Relaxed surfaces of VCuK2Te4 (Fddd)

Miller indices refer to the conventional cell with roughly a = 5.8 Å, b = 14.2 Å, c = 25.3 Å. A slab's termination, or an adsorbate's site, needn't be the most stable one. Unless it was free, the lattice is the bulk crystal's, which may come from another functional.

A (001) slab (2 Cu, 4 K, 8 Te and 2 V atoms), relaxed in r2SCAN+rVV10:
16
Lattice="5.8738 0 0 2.9369 6.99 0 0 0 25.2745" pbc="T T F"
K 2.203 1.748 7.998
Te 5.206 3.789 7.958
Te 8.01 6.696 7.958
Cu 3.671 5.243 9.407
V 6.608 5.243 9.447
Te 2.177 3.841 10.958
Te 5.165 6.644 10.958
K 5.14 1.748 11.156
K 3.671 5.243 14.119
Te 3.646 0.346 14.317
Te 6.634 3.149 14.317
V 2.203 1.748 15.828
Cu 5.14 1.748 15.868
Te 0.801 0.294 17.316
Te 3.604 3.201 17.316
K 6.608 5.243 17.277

A (011) slab (4 Cu, 8 K, 16 Te and 4 V atoms), relaxed in r2SCAN+rVV10:
32
Lattice="5.8738 0 0 0 14.4823 0 0 0 26.176" pbc="T T F"
Te 3.41 3.149 7.964
Te 5.401 10.39 7.964
K 5.216 6.489 8.101
K 3.595 13.731 8.101
Te 0.626 0.491 9.43
Te 2.311 7.732 9.43
Cu 4.972 2.523 9.9
Cu 3.838 9.764 9.9
V 2.05 2.491 9.963
V 0.887 9.732 9.963
Te 0.631 4.449 10.663
Te 2.306 11.691 10.663
Te 3.508 1.812 11.89
Te 5.303 9.053 11.89
K 3.543 5.626 12.318
K 5.268 12.867 12.318
K 0.606 2.603 13.858
K 2.331 9.844 13.858
Te 0.571 6.416 14.286
Te 2.366 13.657 14.286
Te 3.568 3.779 15.513
Te 5.243 11.02 15.513
V 4.987 5.737 16.213
V 3.824 12.978 16.213
Cu 2.036 5.705 16.276
Cu 0.901 12.946 16.276
Te 5.248 0.496 16.746
Te 3.563 7.738 16.746
K 2.279 1.739 18.075
K 0.658 8.98 18.075
Te 0.473 5.08 18.212
Te 2.464 12.321 18.212

A (012) slab (6 Cu, 12 K, 24 Te and 6 V atoms), relaxed in r2SCAN+rVV10:
48
Lattice="5.8738 0 0 2.9369 18.8764 0 0 0 31.4365" pbc="T T F"
Te 5.327 0.444 7.909
K 8.138 15.895 9.08
Te 2.246 2.696 9.737
V 0.843 0.618 9.945
Cu 3.794 0.651 9.936
Te 6.308 12.864 10.056
Te 5.221 17.449 10.128
K 5.212 4.147 10.996
K 6.53 9.333 11.293
Te 5.282 0.71 12.044
Cu 2.014 12.879 12.079
Te 2.429 6.108 12.193
V 4.966 12.881 12.176
Te 3.544 14.943 12.235
Te 3.551 10.808 12.289
K 2.301 2.248 13.438
K 6.496 16.611 13.419
Cu 6.729 6.079 14.239
Te 6.444 12.875 14.203
V 3.788 6.098 14.344
Te 5.222 8.159 14.379
Te 5.205 4.02 14.559
Te 3.557 17.942 15.089
K 2.317 9.816 15.61
K 3.557 14.237 15.826
Te 2.316 6.111 16.348
Te 3.605 1.157 16.877
Te 6.526 15.894 17.058
V 7.959 17.956 17.092
Te 5.304 11.178 17.233
Cu 5.018 17.974 17.198
K 0.635 2.929 17.998
K 5.252 7.442 18.017
Te 2.322 13.245 19.147
Te 2.33 9.111 19.202
Te 3.445 17.945 19.243
V 6.781 11.172 19.26
Te 3.529 4.466 19.393
Cu 3.86 11.174 19.358
K 5.218 14.721 20.143
K 3.598 1.03 20.44
Te 6.526 6.605 21.309
Te 5.439 11.189 21.381
Cu 5.017 4.526 21.5
V 2.094 4.559 21.491
Te 0.691 2.481 21.699
K 3.61 8.158 22.356
Te 3.484 4.733 23.527

A (013) slab (6 Cu, 12 K, 24 Te and 6 V atoms), relaxed in r2SCAN+rVV10:
48
Lattice="5.8738 0 0 0 24.5076 0 0 0 26.8283" pbc="T T F"
Te 0.612 11.724 7.826
Te 5.262 23.978 7.826
Te 2.167 2.063 9.201
Te 3.707 14.316 9.201
V 0.76 0.06 9.8
Cu 3.71 0.08 9.758
K 0.774 8.731 9.764
Cu 2.164 12.334 9.758
V 5.114 12.314 9.8
K 5.1 20.985 9.764
K 5.137 3.706 10.226
K 0.737 15.96 10.226
Te 3.674 10.362 10.475
Te 2.2 22.616 10.475
Te 2.433 5.815 11.344
Te 3.441 18.068 11.344
Te 5.192 0.541 11.815
Te 0.682 12.795 11.815
K 2.28 2.158 12.941
K 3.593 14.412 12.941
Te 5.259 8.164 13.046
Te 0.614 20.418 13.046
Cu 0.923 6.127 13.414
V 3.855 6.127 13.414
V 2.019 18.381 13.414
Cu 4.951 18.381 13.414
Te 5.259 4.09 13.783
Te 0.614 16.344 13.783
K 2.28 10.095 13.888
K 3.593 22.349 13.888
Te 5.192 11.712 15.013
Te 0.682 23.966 15.013
Te 2.433 6.439 15.484
Te 3.441 18.693 15.484
Te 3.674 1.892 16.354
Te 2.2 14.146 16.354
K 5.137 8.548 16.602
K 0.737 20.802 16.602
V 0.76 12.194 17.028
V 5.114 24.448 17.028
K 0.774 3.523 17.064
Cu 3.71 12.174 17.07
K 5.1 15.776 17.064
Cu 2.164 24.428 17.07
Te 2.167 10.191 17.627
Te 3.707 22.445 17.627
Te 0.612 0.53 19.002
Te 5.262 12.784 19.002
